Relaxed structures from a DFT study of Ar on Al's site at the 1/2⟨110⟩ edge dislocation in Al (Fm-3m)

They can include metastable forms and reference structures, such as a clean host or a free molecule. Learned potentials proposed many of the starting structures, and made any amorphous part.

The defect in the dipole's cell (Al743Ar), relaxed in PBEsol with the first 508 atoms held:
744
Lattice="44.2214 0 0 0.0733 27.8419 2.4589 0 0 9.8355" pbc="T T T"
Al 5.705 1.381 0.748
Al 17.616 1.38 0.744
Al 8.663 1.494 0.717
Al 11.652 1.538 0.703
Al 14.649 1.497 0.713
Al 23.516 1.069 0.798
Al 44.054 1.094 0.795
Al 2.763 1.239 0.775
Al 20.571 1.227 0.774
Al 29.549 7.71 0.784
Al 32.38 7.662 0.786
Al 35.214 7.672 0.785
Al 38.047 7.735 0.78
Al 26.724 7.805 0.781
Al 40.875 7.838 0.775
Al 23.913 7.932 0.781
Al 43.688 7.966 0.775
Al 2.254 8.104 0.787
Al 21.132 8.079 0.795
Al 18.395 8.247 0.841
Al 4.997 8.258 0.827
Al 7.69 8.405 0.917
Al 15.707 8.394 0.939
Al 10.361 8.413 1.019
Al 13.035 8.398 1.031
Al 7.086 3.719 1.524
Al 16.238 3.718 1.517
Al 10.112 3.793 1.476
Al 13.195 3.79 1.47
Al 27.994 3.139 1.628
Al 25.085 3.265 1.61
Al 42.499 3.298 1.605
Al 1.188 3.435 1.587
Al 22.164 3.411 1.589
Al 4.118 3.578 1.564
Al 19.221 3.568 1.561
Al 30.992 10.008 1.591
Al 33.796 9.988 1.591
Al 36.602 10.023 1.591
Al 28.193 10.083 1.593
Al 39.405 10.11 1.591
Al 25.406 10.202 1.598
Al 42.198 10.234 1.595
Al 0.751 10.38 1.605
Al 22.637 10.352 1.61
Al 3.505 10.539 1.625
Al 19.889 10.521 1.634
Al 22.864 17.443 1.628
Al 3.306 17.599 1.646
Al 20.097 17.596 1.641
Al 6.101 17.719 1.649
Al 17.312 17.719 1.646
Al 8.904 17.8 1.65
Al 11.71 17.828 1.65
Al 14.514 17.8 1.649
Al 6.241 10.697 1.658
Al 17.155 10.689 1.668
Al 8.977 10.79 1.696
Al 11.7 10.8 1.716
Al 14.421 10.78 1.704
Al 11.655 6.036 2.095
Al 8.524 6.027 2.199
Al 14.783 6.018 2.173
Al 5.454 5.922 2.335
Al 17.883 5.912 2.322
Al 32.364 5.342 2.441
Al 29.497 5.393 2.436
Al 35.23 5.352 2.439
Al 38.097 5.42 2.431
Al 26.625 5.492 2.425
Al 40.967 5.527 2.42
Al 23.745 5.62 2.411
Al 43.842 5.652 2.407
Al 2.512 5.784 2.388
Al 20.845 5.761 2.386
Al 26.855 12.482 2.41
Al 24.095 12.63 2.425
Al 43.51 12.657 2.426
Al 2.047 12.819 2.445
Al 21.346 12.799 2.448
Al 1.468 26.739 2.443
Al 22.008 26.727 2.445
Al 4.394 26.88 2.424
Al 19.069 26.879 2.423
Al 7.321 27.003 2.404
Al 16.133 27.007 2.401
Al 4.802 12.976 2.467
Al 18.598 12.964 2.473
Al 7.563 13.094 2.491
Al 10.326 13.146 2.512
Al 13.083 13.143 2.515
Al 15.841 13.085 2.497
Al 21.592 19.866 2.459
Al 4.633 19.992 2.464
Al 18.784 19.995 2.46
Al 7.463 20.091 2.46
Al 10.297 20.148 2.455
Al 13.13 20.15 2.454
Al 15.961 20.096 2.456
Al 24.955 26.569 2.469
Al 22.045 1.147 3.245
Al 1.297 1.166 3.244
Al 4.233 1.311 3.221
Al 19.095 1.305 3.219
Al 7.181 1.444 3.191
Al 16.135 1.446 3.186
Al 10.153 1.526 3.166
Al 13.155 1.528 3.164
Al 30.964 7.679 3.245
Al 33.797 7.66 3.245
Al 36.631 7.697 3.241
Al 28.135 7.753 3.241
Al 39.463 7.782 3.236
Al 25.316 7.866 3.239
Al 42.284 7.9 3.233
Al 0.865 8.034 3.237
Al 22.517 8.003 3.244
Al 25.527 14.91 3.235
Al 24.986 0.992 3.268
Al 3.632 8.179 3.261
Al 19.757 8.16 3.271
Al 6.349 8.34 3.325
Al 17.047 8.333 3.343
Al 0.611 15.098 3.266
Al 22.78 15.08 3.26
Al 20.027 15.244 3.281
Al 3.373 15.255 3.282
Al 6.145 15.385 3.292
Al 17.263 15.379 3.293
Al 8.927 15.467 3.3
Al 11.709 15.494 3.305
Al 14.488 15.464 3.302
Al 23.22 22.108 3.301
Al 3.112 22.243 3.283
Al 20.329 22.245 3.282
Al 5.983 22.359 3.272
Al 8.851 22.444 3.263
Al 14.583 22.448 3.261
Al 17.453 22.364 3.269
Al 11.717 22.477 3.258
Al 9.027 8.428 3.433
Al 11.697 8.394 3.499
Al 14.37 8.41 3.452
Al 11.652 3.796 3.923
Al 2.65 3.506 4.036
Al 20.697 3.488 4.035
Al 17.735 3.647 4
Al 5.596 3.651 4.005
Al 8.59 3.769 3.958
Al 14.726 3.768 3.95
Al 32.394 9.991 4.05
Al 35.199 9.999 4.049
Al 38.005 10.061 4.05
Al 26.541 3.199 4.078
Al 23.627 3.337 4.059
Al 43.952 3.366 4.055
Al 29.592 10.04 4.051
Al 26.798 10.138 4.054
Al 40.803 10.168 4.051
Al 24.019 10.274 4.062
Al 43.587 10.305 4.057
Al 21.261 10.434 4.079
Al 2.13 10.458 4.072
Al 4.874 10.62 4.099
Al 18.521 10.609 4.109
Al 15.787 10.747 4.146
Al 7.609 10.757 4.136
Al 24.239 17.359 4.075
Al 1.915 17.529 4.102
Al 21.483 17.522 4.095
Al 4.702 17.663 4.107
Al 18.706 17.662 4.103
Al 7.502 17.765 4.108
Al 10.307 17.821 4.109
Al 13.113 17.821 4.108
Al 15.914 17.766 4.107
Al 21.895 24.46 4.102
Al 4.472 24.598 4.084
Al 18.979 24.6 4.082
Al 7.372 24.71 4.068
Al 16.072 24.715 4.065
Al 10.271 24.779 4.057
Al 13.17 24.782 4.056
Al 10.341 10.801 4.169
Al 13.059 10.794 4.173
Al 10.096 6.039 4.586
Al 13.213 6.032 4.57
Al 6.968 5.985 4.738
Al 16.353 5.978 4.715
Al 19.376 5.836 4.822
Al 3.973 5.853 4.828
Al 11.724 27.094 4.846
Al 33.797 5.339 4.899
Al 28.062 5.438 4.89
Al 30.931 5.361 4.898
Al 36.663 5.38 4.894
Al 39.532 5.47 4.885
Al 25.187 5.554 4.878
Al 42.403 5.588 4.873
Al 1.063 5.718 4.858
Al 22.299 5.689 4.859
Al 28.239 12.423 4.863
Al 25.473 12.552 4.875
Al 42.129 12.58 4.878
Al 0.669 12.738 4.894
Al 22.72 12.714 4.894
Al 3.424 12.899 4.914
Al 19.973 12.884 4.919
Al 6.181 13.042 4.938
Al 17.221 13.032 4.944
Al 22.986 19.793 4.912
Al 3.223 19.931 4.925
Al 20.191 19.933 4.919
Al 6.047 20.046 4.921
Al 17.374 20.05 4.917
Al 8.88 20.126 4.916
Al 14.546 20.129 4.914
Al 11.713 20.156 4.913
Al 23.481 26.648 4.915
Al 2.931 26.811 4.892
Al 20.538 26.804 4.893
Al 5.857 26.946 4.872
Al 17.601 26.947 4.871
Al 8.787 27.05 4.854
Al 14.664 27.054 4.852
Al 8.945 13.128 4.961
Al 14.462 13.121 4.967
Al 11.705 13.151 4.976
Al 8.663 1.494 5.635
Al 11.652 1.538 5.621
Al 14.649 1.497 5.631
Al 23.516 1.069 5.716
Al 44.054 1.094 5.713
Al 2.763 1.239 5.692
Al 20.571 1.227 5.692
Al 5.705 1.381 5.666
Al 17.616 1.38 5.662
Al 29.549 7.71 5.702
Al 32.38 7.662 5.704
Al 35.214 7.672 5.702
Al 38.047 7.735 5.698
Al 26.724 7.805 5.698
Al 40.875 7.838 5.693
Al 23.913 7.932 5.698
Al 43.688 7.966 5.693
Al 2.254 8.104 5.704
Al 21.132 8.079 5.712
Al 4.997 8.258 5.745
Al 24.154 14.994 5.707
Al 1.99 15.178 5.734
Al 21.405 15.164 5.73
Al 4.758 15.325 5.746
Al 18.647 15.317 5.747
Al 21.772 22.178 5.749
Al 4.548 22.304 5.736
Al 18.89 22.308 5.734
Al 7.418 22.407 5.726
Al 16.018 22.412 5.723
Al 10.284 22.468 5.719
Al 13.15 22.47 5.718
Al 18.395 8.247 5.759
Al 7.69 8.405 5.835
Al 7.536 15.433 5.756
Al 15.876 15.428 5.757
Al 10.318 15.488 5.762
Al 13.099 15.486 5.763
Al 10.361 8.413 5.937
Al 13.035 8.397 5.948
Al 15.707 8.394 5.856
Al 7.086 3.719 6.442
Al 16.238 3.718 6.435
Al 10.112 3.792 6.393
Al 13.195 3.789 6.388
Al 27.994 3.139 6.546
Al 25.085 3.265 6.528
Al 42.499 3.298 6.522
Al 1.188 3.435 6.505
Al 22.164 3.411 6.507
Al 4.118 3.578 6.481
Al 19.221 3.568 6.479
Al 30.992 10.008 6.509
Al 33.796 9.988 6.508
Al 36.602 10.023 6.508
Al 28.193 10.083 6.511
Al 39.405 10.11 6.509
Al 25.406 10.202 6.516
Al 42.198 10.234 6.512
Al 0.751 10.38 6.522
Al 22.637 10.352 6.528
Al 3.505 10.539 6.543
Al 22.864 17.443 6.545
Al 20.435 24.532 6.55
Al 5.922 24.658 6.534
Al 17.525 24.662 6.532
Al 8.822 24.752 6.52
Al 11.72 24.79 6.514
Al 14.621 24.756 6.518
Al 19.889 10.521 6.552
Al 6.241 10.697 6.576
Al 17.155 10.689 6.586
Al 8.977 10.79 6.614
Al 11.7 10.8 6.634
Al 14.421 10.78 6.622
Al 3.306 17.599 6.564
Al 20.097 17.596 6.559
Al 6.101 17.719 6.567
Al 17.312 17.719 6.564
Al 8.904 17.8 6.567
Al 11.71 17.828 6.567
Al 14.514 17.8 6.566
Al 23.359 24.385 6.572
Al 3.02 24.534 6.551
Al 11.655 6.036 7.013
Al 8.525 6.027 7.116
Al 14.782 6.018 7.09
Al 17.883 5.912 7.24
Al 38.097 5.42 7.349
Al 26.625 5.492 7.343
Al 40.967 5.527 7.338
Al 23.745 5.62 7.328
Al 43.842 5.652 7.325
Al 2.512 5.784 7.306
Al 20.845 5.761 7.304
Al 5.454 5.922 7.253
Al 26.855 12.481 7.327
Al 24.095 12.63 7.343
Al 43.51 12.657 7.344
Al 4.394 26.88 7.342
Al 19.069 26.879 7.341
Al 7.321 27.003 7.321
Al 16.133 27.007 7.319
Al 10.255 27.081 7.307
Al 13.195 27.084 7.307
Al 32.364 5.342 7.358
Al 29.497 5.393 7.354
Al 35.23 5.352 7.356
Al 2.047 12.819 7.362
Al 21.346 12.799 7.365
Al 4.802 12.976 7.385
Al 18.598 12.964 7.391
Al 7.563 13.094 7.408
Al 10.326 13.146 7.43
Al 13.083 13.143 7.433
Al 15.841 13.085 7.415
Al 21.592 19.866 7.376
Al 4.633 19.992 7.382
Al 18.784 19.995 7.377
Al 7.463 20.091 7.377
Al 10.297 20.148 7.373
Al 13.13 20.15 7.372
Al 15.961 20.096 7.374
Al 24.955 26.569 7.387
Al 1.468 26.739 7.361
Al 22.008 26.727 7.363
Al 4.233 1.311 8.139
Al 19.095 1.305 8.136
Al 7.181 1.444 8.108
Al 16.135 1.446 8.104
Al 10.153 1.526 8.083
Al 13.154 1.528 8.081
Al 24.986 0.992 8.185
Al 22.045 1.147 8.163
Al 1.297 1.166 8.161
Al 30.964 7.68 8.162
Al 33.797 7.66 8.162
Al 36.631 7.697 8.159
Al 28.135 7.753 8.158
Al 39.463 7.782 8.153
Al 25.316 7.866 8.156
Al 42.284 7.9 8.15
Al 0.865 8.034 8.155
Al 22.518 8.003 8.161
Al 3.632 8.179 8.178
Al 19.757 8.159 8.188
Al 6.349 8.34 8.242
Al 25.527 14.91 8.153
Al 0.611 15.098 8.184
Al 22.78 15.08 8.178
Al 20.027 15.244 8.198
Al 3.373 15.255 8.199
Al 6.145 15.385 8.21
Al 17.263 15.379 8.211
Al 8.927 15.467 8.218
Al 11.709 15.494 8.223
Al 14.488 15.464 8.22
Al 23.22 22.108 8.219
Al 3.112 22.243 8.201
Al 20.329 22.245 8.2
Al 5.983 22.359 8.19
Al 8.851 22.444 8.18
Al 14.583 22.448 8.178
Al 17.453 22.364 8.187
Al 11.717 22.477 8.176
Al 17.047 8.334 8.26
Al 9.026 8.428 8.35
Al 11.697 8.394 8.416
Al 14.37 8.41 8.369
Al 11.652 3.796 8.841
Al 17.735 3.647 8.917
Al 5.597 3.651 8.922
Al 8.59 3.769 8.875
Al 14.726 3.768 8.867
Al 26.541 3.199 8.996
Al 23.627 3.337 8.976
Al 43.952 3.366 8.972
Al 2.649 3.506 8.953
Al 20.697 3.488 8.953
Al 29.592 10.04 8.968
Al 32.394 9.991 8.967
Al 35.199 9.999 8.967
Al 26.798 10.138 8.971
Al 38.005 10.061 8.967
Al 40.803 10.168 8.969
Al 24.019 10.274 8.979
Al 43.587 10.305 8.975
Al 21.261 10.434 8.996
Al 2.13 10.458 8.99
Al 4.874 10.62 9.017
Al 18.522 10.609 9.026
Al 24.239 17.359 8.993
Al 1.915 17.529 9.019
Al 21.483 17.522 9.012
Al 4.702 17.663 9.024
Al 18.706 17.662 9.021
Al 7.502 17.765 9.025
Al 10.307 17.821 9.026
Al 13.113 17.821 9.025
Al 15.914 17.766 9.024
Al 21.895 24.46 9.019
Al 4.472 24.598 9.001
Al 18.979 24.6 8.999
Al 7.372 24.71 8.985
Al 16.072 24.715 8.983
Al 10.271 24.779 8.975
Al 13.17 24.782 8.974
Al 15.787 10.747 9.063
Al 7.609 10.757 9.053
Al 10.341 10.801 9.086
Al 13.059 10.794 9.09
Al 10.095 6.039 9.503
Al 13.213 6.032 9.488
Al 16.352 5.978 9.631
Al 19.376 5.836 9.739
Al 3.973 5.853 9.745
Al 6.968 5.985 9.654
Al 33.797 5.339 9.816
Al 28.062 5.438 9.807
Al 30.931 5.361 9.815
Al 36.663 5.38 9.811
Al 39.532 5.47 9.802
Al 25.187 5.554 9.795
Al 42.403 5.588 9.79
Al 1.063 5.718 9.775
Al 22.299 5.689 9.777
Al 28.239 12.423 9.78
Al 25.473 12.552 9.792
Al 42.129 12.58 9.795
Al 0.669 12.738 9.811
Al 22.72 12.714 9.812
Al 3.424 12.899 9.832
Al 19.973 12.884 9.837
Al 22.986 19.793 9.829
Al 3.223 19.932 9.842
Al 20.191 19.933 9.836
Al 6.047 20.046 9.838
Al 17.374 20.05 9.834
Al 8.88 20.126 9.833
Al 14.546 20.129 9.831
Al 11.713 20.156 9.83
Al 23.481 26.648 9.833
Al 2.931 26.811 9.81
Al 20.538 26.804 9.81
Al 5.857 26.946 9.79
Al 17.601 26.948 9.788
Al 8.787 27.05 9.771
Al 11.724 27.094 9.764
Al 14.664 27.054 9.77
Al 6.181 13.042 9.855
Al 17.221 13.032 9.861
Al 8.945 13.128 9.878
Al 14.462 13.122 9.884
Al 11.705 13.151 9.893
Al 24.154 14.994 10.624
Al 21.405 15.164 10.648
Al 7.418 22.407 10.643
Al 16.018 22.412 10.64
Al 10.284 22.468 10.636
Al 13.15 22.47 10.635
Al 1.99 15.178 10.651
Al 4.758 15.325 10.664
Al 18.647 15.317 10.664
Al 7.536 15.433 10.673
Al 15.876 15.428 10.674
Al 10.318 15.488 10.68
Al 13.099 15.486 10.681
Al 21.772 22.178 10.667
Al 4.548 22.304 10.654
Al 18.89 22.308 10.651
Al 17.525 24.662 11.449
Al 8.822 24.751 11.437
Al 11.72 24.79 11.431
Al 14.621 24.756 11.435
Al 23.359 24.385 11.489
Al 3.02 24.534 11.468
Al 20.435 24.532 11.468
Al 5.922 24.658 11.452
Al 10.255 27.081 12.225
Al 13.195 27.084 12.224
Al 32.325 0.707 0.804
Al 35.247 0.68 0.809
Al 29.373 0.823 0.817
Al 38.171 0.794 0.787
Al 26.439 0.938 0.816
Al 41.121 0.96 0.793
Al 33.798 3.012 1.624
Al 30.905 3.056 1.622
Al 36.685 3.055 1.616
Al 39.582 3.166 1.605
Al 33.804 16.903 1.552
Al 36.571 16.928 1.565
Al 31.091 17.013 1.585
Al 28.36 17.13 1.599
Al 39.282 17.138 1.613
Al 25.62 17.277 1.613
Al 42.011 17.296 1.629
Al 0.539 17.452 1.64
Al 32.556 19.372 2.339
Al 32.398 12.306 2.405
Al 35.19 12.316 2.404
Al 29.621 12.375 2.404
Al 37.979 12.373 2.409
Al 40.752 12.503 2.415
Al 35.177 19.094 2.354
Al 29.862 19.416 2.401
Al 37.806 19.435 2.398
Al 27.14 19.558 2.434
Al 36.794 26.233 2.44
Al 39.824 26.458 2.447
Al 40.517 19.577 2.451
Al 24.383 19.707 2.452
Al 43.267 19.727 2.462
Al 1.827 19.864 2.466
Al 33.859 26.167 2.468
Al 30.809 26.338 2.48
Al 27.858 26.458 2.483
Al 42.773 26.609 2.452
Al 33.798 14.611 3.217
Al 36.577 14.643 3.226
Al 31.035 14.671 3.219
Al 28.278 14.773 3.226
Al 39.337 14.775 3.236
Al 33.79 0.682 3.261
Al 36.705 0.731 3.251
Al 30.825 0.792 3.284
Al 27.899 0.882 3.28
Al 39.665 0.901 3.258
Al 42.596 1.035 3.255
Al 42.086 14.934 3.252
Al 28.955 21.835 3.348
Al 26.067 21.957 3.316
Al 41.62 21.984 3.302
Al 0.264 22.114 3.291
Ar 35.291 21.811 3.364
Al 38.73 21.841 3.36
Al 31.913 21.746 3.491
Al 32.456 16.97 4.027
Al 32.357 3.025 4.084
Al 35.241 3.027 4.076
Al 29.444 3.108 4.087
Al 38.13 3.106 4.07
Al 41.043 3.239 4.064
Al 35.185 16.885 4.051
Al 37.924 17.038 4.051
Al 29.724 17.058 4.051
Al 26.988 17.199 4.065
Al 40.646 17.214 4.082
Al 43.384 17.373 4.094
Al 30.575 24.08 4.146
Al 27.688 24.182 4.134
Al 40.031 24.207 4.108
Al 24.794 24.313 4.12
Al 42.913 24.337 4.106
Al 1.582 24.47 4.097
Al 37.157 24.07 4.217
Al 33.48 24.014 4.309
Al 31.177 19.345 4.836
Al 33.833 19.3 4.8
Al 36.51 19.281 4.839
Al 31.012 12.339 4.865
Al 33.796 12.306 4.867
Al 36.584 12.34 4.87
Al 39.364 12.44 4.872
Al 28.492 19.484 4.877
Al 39.172 19.495 4.894
Al 25.76 19.629 4.904
Al 41.895 19.651 4.915
Al 0.433 19.797 4.924
Al 35.328 26.15 4.902
Al 29.315 26.408 4.947
Al 38.386 26.407 4.919
Al 26.395 26.515 4.933
Al 41.312 26.544 4.912
Al 44.237 26.676 4.908
Al 32.238 26.327 4.955
Al 32.325 0.712 5.729
Al 35.247 0.704 5.702
Al 29.361 0.832 5.745
Al 38.175 0.804 5.712
Al 26.436 0.939 5.735
Al 41.132 0.967 5.718
Al 32.425 14.649 5.677
Al 35.188 14.629 5.697
Al 29.656 14.715 5.68
Al 37.951 14.722 5.693
Al 26.905 14.841 5.692
Al 40.712 14.853 5.703
Al 43.459 15.014 5.719
Al 1.695 22.18 5.745
Al 30.377 21.77 5.835
Al 27.495 21.894 5.787
Al 40.212 21.907 5.766
Al 24.625 22.025 5.763
Al 43.065 22.05 5.754
Al 37.274 21.746 5.932
Al 33.474 21.731 6.117
Al 33.801 3.01 6.543
Al 30.906 3.053 6.543
Al 36.683 3.053 6.534
Al 39.583 3.166 6.523
Al 31.087 16.997 6.502
Al 33.831 16.977 6.49
Al 36.546 17.012 6.512
Al 28.357 17.126 6.518
Al 39.284 17.122 6.528
Al 25.618 17.277 6.531
Al 42.015 17.293 6.547
Al 35.378 23.822 6.539
Al 0.54 17.452 6.557
Al 31.984 24.031 6.638
Al 29.133 24.131 6.614
Al 38.6 24.133 6.598
Al 26.241 24.242 6.585
Al 41.465 24.275 6.574
Al 0.136 24.405 6.561
Al 35.172 19.479 7.215
Al 32.401 12.316 7.322
Al 35.19 12.311 7.33
Al 29.621 12.374 7.322
Al 37.977 12.383 7.327
Al 40.751 12.503 7.332
Al 32.512 19.298 7.276
Al 29.842 19.415 7.323
Al 37.839 19.383 7.34
Al 33.817 26.194 7.326
Al 36.835 26.263 7.323
Al 27.135 19.56 7.355
Al 40.533 19.571 7.365
Al 24.38 19.707 7.369
Al 43.27 19.729 7.382
Al 1.827 19.864 7.383
Al 30.784 26.366 7.425
Al 27.861 26.46 7.399
Al 39.847 26.479 7.382
Al 42.77 26.61 7.366
Al 33.803 14.63 8.135
Al 31.036 14.67 8.136
Al 36.573 14.662 8.145
Al 28.279 14.774 8.146
Al 33.791 0.675 8.188
Al 36.703 0.726 8.174
Al 30.847 0.764 8.193
Al 27.901 0.879 8.201
Al 39.652 0.881 8.17
Al 42.593 1.032 8.175
Al 39.335 14.779 8.154
Al 42.085 14.933 8.171
Al 38.771 21.829 8.237
Al 26.06 21.958 8.231
Al 41.622 21.985 8.222
Al 0.269 22.116 8.208
Al 31.812 21.734 8.314
Al 28.946 21.843 8.277
Al 35.331 21.79 8.646
Al 35.189 16.98 8.932
Al 33.601 23.943 8.918
Al 37.032 24.011 8.92
Al 32.356 3.02 9.002
Al 35.24 3.017 8.999
Al 29.447 3.1 9.001
Al 38.13 3.102 8.987
Al 41.042 3.234 8.98
Al 32.455 16.965 8.951
Al 37.919 17.046 8.977
Al 29.724 17.063 8.97
Al 26.988 17.201 8.984
Al 40.646 17.212 8.999
Al 43.383 17.374 9.012
Al 24.796 24.314 9.042
Al 42.907 24.339 9.023
Al 1.582 24.472 9.018
Al 30.623 24.086 9.114
Al 27.693 24.187 9.055
Al 39.993 24.204 9.057
Al 33.869 19.321 9.699
Al 35.324 26.243 9.746
Al 31.008 12.333 9.781
Al 33.794 12.301 9.781
Al 36.585 12.336 9.783
Al 39.369 12.431 9.787
Al 31.202 19.362 9.76
Al 36.488 19.361 9.753
Al 28.506 19.491 9.801
Al 39.168 19.495 9.808
Al 25.765 19.631 9.822
Al 41.889 19.655 9.836
Al 0.431 19.797 9.842
Al 38.327 26.367 9.827
Al 41.31 26.54 9.833
Al 44.234 26.675 9.824
Al 32.323 26.27 9.859
Al 29.32 26.403 9.87
Al 26.401 26.516 9.851
Al 32.41 14.624 10.59
Al 35.186 14.625 10.587
Al 29.656 14.721 10.601
Al 37.965 14.691 10.604
Al 26.904 14.841 10.608
Al 40.712 14.858 10.622
Al 43.46 15.015 10.637
Al 37.363 21.778 10.634
Al 33.264 21.745 10.675
Al 27.494 21.896 10.707
Al 40.212 21.92 10.698
Al 24.629 22.026 10.683
Al 43.065 22.052 10.674
Al 1.695 22.18 10.663
Al 30.392 21.793 10.778
Al 35.33 23.939 11.146
Al 29.157 24.133 11.524
Al 38.45 24.111 11.513
Al 26.248 24.244 11.504
Al 41.448 24.276 11.489
Al 0.133 24.406 11.479
Al 32.191 24.023 11.581
